Relaxed surfaces of Pt5SiSb (P4/mmm)

Miller indices refer to the conventional cell with roughly a = 4.0 Å, c = 7.3 Å. A slab's termination, or an adsorbate's site, needn't be the most stable one. Unless it was free, the lattice is the bulk crystal's, which may come from another functional.

A (102) slab (40 Pt, 8 Sb and 8 Si atoms), relaxed in r2SCAN:
56
Lattice="7.9175 0 0 0 10.7051 0 0 0 24.9377" pbc="T T F"
Sb 1.979 9.461 7.429
Sb 5.938 6.431 7.532
Pt 1.979 1.427 7.64
Pt 5.938 1.44 7.653
Si 0.016 2.452 8.49
Si 3.943 2.452 8.49
Pt 3.996 4.969 8.512
Pt 7.88 4.969 8.512
Pt 3.985 7.835 8.55
Pt 7.891 7.835 8.55
Pt 4.019 10.611 8.802
Pt 7.857 10.611 8.802
Pt 5.938 3.39 9.519
Sb 1.979 6.346 9.633
Pt 1.979 3.381 9.67
Pt 1.979 9.168 10.133
Pt 5.938 9.186 10.104
Pt 4.009 1.897 10.899
Pt 7.868 1.897 10.899
Pt 4.318 4.821 11.219
Pt 7.558 4.821 11.219
Si 4.037 10.18 11.196
Si 7.839 10.18 11.196
Pt 4.014 7.725 11.383
Pt 7.862 7.725 11.383
Pt 1.979 0.37 12.141
Sb 1.979 3.52 12.313
Pt 1.979 6.19 12.425
Pt 5.938 0.581 12.513
Sb 5.938 3.251 12.625
Pt 5.938 6.401 12.797
Pt 0.056 9.751 13.554
Pt 3.903 9.751 13.554
Pt 0.36 1.95 13.718
Pt 3.599 1.95 13.718
Si 0.078 7.296 13.742
Si 3.881 7.296 13.742
Pt 0.05 4.874 14.039
Pt 3.909 4.874 14.039
Pt 1.979 8.29 14.834
Pt 5.938 8.308 14.805
Sb 5.938 0.425 15.305
Pt 5.938 3.389 15.268
Pt 1.979 3.381 15.419
Pt 0.06 6.865 16.136
Pt 3.899 6.865 16.136
Pt 0.037 1.802 16.425
Pt 3.921 1.802 16.425
Si 3.975 4.319 16.448
Si 7.901 4.319 16.448
Pt 0.027 9.642 16.388
Pt 3.932 9.642 16.388
Pt 1.979 5.331 17.285
Pt 5.938 5.343 17.298
Sb 1.979 0.34 17.406
Sb 5.938 8.015 17.509

A (102) slab (20 Pt, 4 Sb and 4 Si atoms), relaxed in r2SCAN with the first 11 atoms held:
28
Lattice="3.9587 0 0 0 10.7051 0 0 0 24.6721" pbc="T T F"
Pt 0 1.931 10.871
Pt 0 4.849 11.137
Si 0 10.202 11.137
Pt 0 7.767 11.402
Pt 1.979 0.467 12.203
Sb 1.979 3.385 12.469
Pt 1.979 6.303 12.734
Pt 0 9.709 13.535
Pt 0 1.922 13.801
Si 0 7.274 13.801
Pt 0 4.84 14.067
Sb 1.979 9.404 7.3
Pt 1.979 1.398 7.593
Pt 0 4.928 8.326
Si 0 2.457 8.427
Pt 0 7.816 8.414
Pt 0 10.636 8.748
Pt 1.979 3.377 9.502
Sb 1.979 6.267 9.457
Pt 1.979 9.199 10.1
Pt 1.979 8.339 14.86
Pt 1.979 3.345 15.304
Pt 0 6.952 16.137
Pt 0 9.656 16.299
Si 0 4.379 16.429
Pt 0 1.908 16.515
Sb 1.979 0.343 17.135
Pt 1.979 5.398 17.203

A (001) slab (20 Pt, 4 Sb and 4 Si atoms), relaxed in r2SCAN:
28
Lattice="3.9587 0 0 0 7.9175 0 0 0 28.6902" pbc="T T F"
Sb 1.979 6.062 7.399
Pt 0 7.847 7.37
Pt 0 1.967 9.241
Pt 1.979 3.938 9.195
Pt 1.979 0.06 9.356
Pt 0 5.919 9.355
Si 0 3.912 10.649
Si 0 0.052 10.767
Pt 1.979 3.967 12.149
Pt 1.979 0.03 12.21
Pt 0 2.02 12.206
Pt 0 5.926 12.181
Pt 0 3.886 14.349
Sb 1.979 5.88 14.308
Pt 0 7.844 14.342
Sb 1.979 1.921 14.382
Pt 1.979 0.008 16.542
Pt 0 1.967 16.509
Pt 1.979 3.989 16.48
Pt 0 5.978 16.484
Si 0 4.01 17.923
Si 0 7.87 18.041
Pt 0 1.96 19.336
Pt 1.979 4.019 19.335
Pt 0 5.925 19.449
Pt 1.979 7.896 19.495
Sb 1.979 2.103 21.291
Pt 0 3.888 21.321

A (112) slab (25 Pt, 5 Sb and 5 Si atoms), relaxed in r2SCAN:
35
Lattice="5.5985 0 0 0 9.1245 0 0 0 23.5623" pbc="T T F"
Si 2.799 1.189 7.34
Pt 1.377 3.246 7.266
Pt 4.222 3.246 7.266
Pt 0 5.782 7.282
Sb 2.799 5.76 7.316
Pt 1.422 8.251 7.598
Pt 4.177 8.251 7.598
Pt 1.398 1.397 9.31
Pt 4.2 1.397 9.31
Sb 0 3.99 9.466
Si 0 8.5 9.498
Pt 2.799 3.949 9.735
Pt 1.399 6.446 9.803
Pt 4.199 6.446 9.803
Pt 1.395 8.805 11.463
Pt 4.204 8.805 11.463
Pt 0 2.254 11.781
Sb 2.799 2.254 11.781
Si 2.799 6.817 11.781
Pt 1.395 4.828 12.1
Pt 4.204 4.828 12.1
Pt 2.799 0.56 13.828
Pt 1.399 7.187 13.76
Pt 4.199 7.187 13.76
Sb 0 0.518 14.096
Si 0 5.133 14.064
Pt 1.398 3.111 14.252
Pt 4.2 3.111 14.252
Pt 1.422 5.382 15.965
Pt 4.177 5.382 15.965
Si 2.799 3.32 16.222
Sb 2.799 7.873 16.246
Pt 1.377 1.263 16.297
Pt 4.222 1.263 16.297
Pt 0 7.852 16.281

A (113) slab (30 Pt, 6 Sb and 6 Si atoms), relaxed in r2SCAN with the first 14 atoms held:
42
Lattice="5.5985 0 0 2.7993 11.0651 0 0 0 24.4883" pbc="T T F"
Pt 4.199 7.161 10.786
Pt 6.998 7.161 10.786
Si 2.799 9.162 10.969
Pt 1.4 0.098 11.152
Pt 4.199 0.098 11.152
Pt 2.799 2.567 11.88
Sb 5.599 2.567 11.88
Pt 1.4 5.036 12.608
Pt 4.199 5.036 12.608
Si 5.599 7.037 12.791
Pt 4.199 9.039 12.975
Pt 6.998 9.039 12.975
Sb 2.799 0.443 13.703
Pt 5.599 0.443 13.703
Pt 1.389 0.443 7.297
Pt 4.21 0.453 7.298
Si 5.602 2.416 7.415
Pt 1.45 4.377 7.628
Pt 4.174 4.401 7.641
Pt 2.776 6.853 8.157
Sb 5.587 6.854 8.19
Pt 4.189 9.228 8.928
Pt 7.024 9.241 8.932
Si 2.799 0.186 9.158
Pt 1.412 2.271 9.422
Pt 4.202 2.278 9.43
Sb 2.809 4.786 9.966
Pt 5.62 4.75 10.123
Pt 4.272 2.931 14.372
Pt 1.485 2.859 14.452
Si 2.804 4.924 14.6
Pt 7.026 6.978 14.74
Pt 4.188 7.015 14.767
Pt 5.814 9.389 15.571
Pt 1.266 0.596 16.182
Pt 4.043 0.884 16.195
Si 5.616 2.746 16.393
Pt 4.176 4.746 16.546
Pt 1.357 4.76 16.551
Sb 5.533 7.017 17.141
Pt 2.778 7.214 17.148
Sb 8.037 9.807 17.079
